Relaxed structures from a DFT study of an O vacancy holding one H in amorphous InGaZnO4 of low density (4.75 g/cm³)

They can include metastable forms and reference structures, such as a clean host or a free molecule. Learned potentials proposed many of the starting structures, and made any amorphous part.

A periodic cell (Ga24HIn24O95Zn24, charge +1), relaxed in r2SCAN:
168
Lattice="13.7055 0 0 0 13.7055 0 0 0 13.7055" pbc="T T T"
In 7.144 1.668 0.019
Zn 12.143 11.367 0.105
O 2.208 12.669 0.061
O 7.536 8.218 0.216
Zn 1.127 10.855 0.273
Ga 7.652 6.387 0.386
Ga 3.131 8.292 0.436
O 13.117 0.969 0.491
O 4.881 7.955 0.701
O 10.382 11.43 0.791
O 8.578 0.439 0.916
O 6.306 5.229 0.9
O 11.793 6.208 0.923
Ga 10.377 7.42 0.886
In 3.984 11.469 0.857
In 10.322 4.328 0.999
Zn 3.786 2.028 1.101
In 0.067 6.823 1.146
O 5.87 10.638 1.061
O 5.63 2.344 1.217
O 2.519 9.928 1.237
O 9.179 6.051 1.294
O 2.156 7.024 1.298
In 1.07 0.099 1.449
O 13.538 11.957 1.45
Ga 6.403 8.925 1.573
O 8.653 3.022 1.716
Zn 12.216 1.842 1.888
Zn 5.01 6.406 1.906
Zn 6.739 3.759 2.104
O 2.276 1.669 2.171
O 11.772 3.629 2.232
O 10.587 8.565 2.246
O 13.497 8.553 2.366
In 9.771 10.453 2.433
Ga 9.114 1.382 2.479
O 7.827 9.773 2.596
O 3.881 12.354 2.733
O 0.568 5.611 2.836
O 10.808 0.838 2.872
Zn 1.591 9.113 2.925
O 3.85 5.314 2.974
O 6.069 7.702 3.013
Ga 2.291 6.25 3.064
Ga 12.026 8.601 3.451
In 13.283 11.771 3.524
O 1.16 13.352 3.562
O 13.181 1.869 3.777
In 13.171 4.109 3.768
O 11.659 10.443 3.775
Ga 2.488 12.062 3.903
O 6.451 3.964 3.953
O 2.545 7.837 3.963
O 1.306 10.692 4.003
O 8.274 1.067 4.127
In 1.625 1.649 4.179
O 9.121 11.472 4.203
Zn 5.1 12.799 4.202
Ga 7.544 10.357 4.282
Ga 11.723 0.944 4.52
Zn 4.883 4.904 4.534
O 1.348 3.633 4.72
O 5.513 0.891 4.83
Ga 5.946 7.904 4.824
O 6.568 11.806 4.893
O 12.226 12.905 4.932
O 11.68 7.737 4.987
In 6.998 2.445 5.101
Zn 10.832 11.539 5.188
O 12.154 4.928 5.325
In 8.182 13.081 5.34
In 10.086 5.718 5.4
O 3.369 12.597 5.395
O 7.306 9.039 5.495
O 4.679 9.018 5.596
O 5.729 6.316 5.722
In 13.057 6.649 6.023
In 2.777 8.354 6.033
O 10.915 1.496 6.053
O 2.73 1.8 6.115
O 3.837 4.532 6.172
O 1.337 6.845 6.242
Ga 4.481 1.188 6.291
Ga 2.24 3.678 6.317
H 9.491 2.099 6.352
O 9.89 12.436 6.628
O 8.651 2.544 6.746
Zn 5.995 9.946 6.754
O 5.78 2.501 6.947
O 2.062 10.078 7.041
Ga 3.07 11.68 6.967
Ga 4.615 5.942 7.132
Zn 11.149 0.123 7.284
O 7.379 13.427 7.35
O 4.735 11.2 7.498
O 10.438 5.373 7.731
O 4.514 0.138 7.782
O 1.391 4.173 7.846
O 3.454 7.168 7.796
Zn 7.358 1.511 7.937
Zn 9.614 3.761 8.036
Zn 8.752 11.897 8.044
O 13.12 6.623 8.122
Ga 5.896 12.436 8.144
O 7.174 10.803 8.16
O 1.953 12.498 8.247
In 1.516 6.264 8.288
Ga 5.301 3.262 8.604
O 5.196 5.08 8.689
In 2.718 0.727 8.77
O 0.742 1.353 8.966
Zn 0.189 3.156 8.955
Ga 11.768 5.738 8.957
In 1.541 10.504 9.046
O 11.569 13.548 9.113
O 3.859 2.466 9.402
O 6.855 2.591 9.436
O 12.482 4.172 9.725
Zn 13.693 13.447 9.673
O 9.704 2.926 9.789
O 13.357 11.48 9.937
O 9.194 11.695 9.882
Zn 7.771 10.255 9.964
O 3.34 10.62 10.04
O 5.955 12.685 9.979
Zn 10.392 0.987 10.168
O 0.744 8.899 10.186
O 2.147 6.096 10.266
In 11.186 11.743 10.27
In 4.156 5.736 10.434
O 11.243 6.721 10.451
O 8.651 8.554 10.45
O 3.222 0.138 10.809
Ga 8.136 2.598 10.768
O 11.441 9.723 10.785
Zn 4.212 12.172 10.779
O 8.59 0.762 10.935
O 5.151 7.432 10.963
Ga 10.33 8.257 11.009
Zn 11.304 3.464 11.079
Ga 13.259 9.899 11.106
Ga 7.085 13.417 11.178
In 4.268 9.319 11.296
O 6.398 9.823 11.341
In 4.35 2.057 11.428
Zn 1.385 7.442 11.449
O 11.528 1.635 11.579
O 4.767 4.121 11.625
O 0.438 0.061 11.659
In 7.098 7.873 11.692
O 5.987 0.903 12.128
Ga 2.151 0.187 12.316
O 7.599 5.985 12.277
O 11.373 12.7 12.31
O 7.741 3.183 12.429
In 11.897 6.155 12.388
O 2.699 8.523 12.4
Ga 12.586 0.527 12.494
O 4.442 11.296 12.527
O 7.707 12.256 12.467
Zn 6.323 4.57 12.588
O 10.91 4.372 12.697
O 0.084 6.832 12.727
O 10.513 7.806 12.81
O 13.425 10.329 12.855
Zn 6.397 10.935 12.946
O 3.019 1.676 13.022
In 9.471 12.813 13.298

A periodic cell (Ga24HIn24O95Zn24, charge +1), relaxed in HSE06:
168
Lattice="13.7055 0 0 0 13.7055 0 0 0 13.7055" pbc="T T T"
In 7.115 1.635 0
Zn 12.133 11.377 0.111
O 2.21 12.699 0.063
O 7.521 8.207 0.205
Zn 1.121 10.894 0.276
Ga 7.668 6.386 0.382
Ga 3.136 8.294 0.426
O 13.111 0.99 0.509
O 4.878 7.966 0.72
O 10.361 11.408 0.79
O 8.575 0.46 0.906
O 6.326 5.231 0.909
O 11.815 6.22 0.93
Ga 10.404 7.424 0.904
In 3.99 11.452 0.857
In 10.341 4.341 1.016
Zn 3.774 2.06 1.083
In 0.086 6.815 1.148
O 5.872 10.637 1.063
O 5.634 2.341 1.198
O 2.517 9.934 1.207
O 9.199 6.059 1.282
O 2.163 7.042 1.303
In 1.071 0.124 1.438
O 13.532 11.994 1.443
Ga 6.407 8.923 1.571
O 8.688 3.035 1.742
Zn 12.221 1.867 1.921
Zn 5.027 6.411 1.907
Zn 6.77 3.747 2.096
O 2.265 1.692 2.158
O 11.787 3.66 2.243
O 10.598 8.556 2.274
O 13.506 8.542 2.355
In 9.776 10.437 2.436
Ga 9.112 1.388 2.485
O 7.836 9.771 2.586
O 3.873 12.353 2.714
O 0.595 5.592 2.807
O 10.804 0.861 2.889
Zn 1.589 9.126 2.922
O 3.858 5.338 2.982
O 6.08 7.709 3.021
Ga 2.297 6.264 3.062
Ga 12.057 8.647 3.455
In 13.284 11.818 3.51
O 1.16 13.389 3.543
O 11.671 10.496 3.707
O 13.163 1.902 3.802
In 13.154 4.162 3.787
O 6.456 3.922 3.948
Ga 2.478 12.094 3.884
O 2.517 7.843 3.978
O 1.293 10.731 3.962
O 8.263 1.041 4.129
In 1.602 1.692 4.149
O 9.131 11.44 4.21
Zn 5.101 12.783 4.186
Ga 7.55 10.338 4.275
Ga 11.719 0.96 4.537
Zn 4.902 4.887 4.527
O 1.31 3.653 4.73
O 5.497 0.876 4.823
Ga 5.964 7.877 4.833
O 6.586 11.802 4.848
O 12.229 12.918 4.933
In 6.975 2.404 5.092
O 11.755 7.941 5.066
Zn 10.849 11.526 5.179
O 12.12 5.052 5.279
In 8.189 13.051 5.329
O 3.364 12.58 5.382
In 10.008 5.744 5.456
O 7.309 9.03 5.49
O 4.688 8.953 5.631
O 5.76 6.286 5.726
O 2.728 1.812 6.043
In 2.771 8.336 6.043
O 10.916 1.494 6.073
In 13.015 6.728 6.065
O 3.83 4.531 6.152
Ga 4.453 1.169 6.273
Ga 2.238 3.677 6.3
O 1.297 6.879 6.268
H 9.476 2.103 6.359
O 9.883 12.42 6.619
O 8.639 2.543 6.741
Zn 5.994 9.899 6.777
O 5.76 2.475 6.936
O 2.075 10.065 7.045
Ga 3.075 11.668 6.955
Ga 4.624 5.923 7.118
Zn 11.148 0.095 7.28
O 7.37 13.405 7.333
O 4.747 11.201 7.459
O 4.486 0.125 7.765
O 1.406 4.16 7.839
O 10.43 5.364 7.777
O 3.45 7.133 7.774
Zn 7.345 1.495 7.915
Zn 8.748 11.866 8.036
Zn 9.586 3.758 8.062
O 13.121 6.603 8.149
Ga 5.895 12.42 8.136
O 7.169 10.779 8.168
O 1.971 12.469 8.25
In 1.518 6.241 8.273
Ga 5.296 3.24 8.594
O 5.176 5.054 8.679
In 2.725 0.687 8.799
O 0.765 1.338 8.972
Zn 0.209 3.15 8.961
Ga 11.772 5.72 8.985
In 1.562 10.492 9.045
O 11.55 13.546 9.126
O 3.873 2.429 9.408
O 6.862 2.599 9.407
O 12.49 4.153 9.74
Zn 13.666 13.463 9.694
O 9.695 2.934 9.817
O 13.347 11.49 9.94
O 9.214 11.658 9.866
Zn 7.789 10.219 9.96
O 3.361 10.592 10.032
O 5.943 12.679 9.967
Zn 10.385 0.995 10.187
O 2.165 6.098 10.242
O 0.754 8.926 10.201
In 11.185 11.74 10.28
In 4.164 5.735 10.422
O 11.261 6.714 10.478
O 8.667 8.525 10.465
O 3.211 0.118 10.825
Ga 8.116 2.588 10.757
O 11.448 9.724 10.791
Zn 4.207 12.153 10.791
O 8.555 0.754 10.877
O 5.174 7.422 10.926
Ga 10.348 8.252 11.024
Zn 11.303 3.466 11.103
Ga 13.262 9.922 11.106
Ga 7.067 13.413 11.165
In 4.288 9.298 11.28
O 6.408 9.8 11.349
In 4.34 2.07 11.428
Zn 1.391 7.431 11.441
O 11.509 1.636 11.604
O 4.762 4.128 11.62
O 0.418 0.087 11.679
In 7.105 7.852 11.682
O 5.964 0.897 12.11
Ga 2.136 0.206 12.316
O 7.596 5.977 12.28
O 11.344 12.715 12.328
O 7.709 3.148 12.421
In 11.91 6.162 12.41
O 2.747 8.476 12.38
Ga 12.568 0.54 12.52
O 4.44 11.274 12.535
O 7.696 12.28 12.474
Zn 6.319 4.563 12.603
O 10.936 4.383 12.725
O 0.1 6.809 12.735
O 10.535 7.813 12.827
O 13.425 10.355 12.851
Zn 6.4 10.926 12.943
O 3.006 1.702 13.001
In 9.452 12.795 13.326
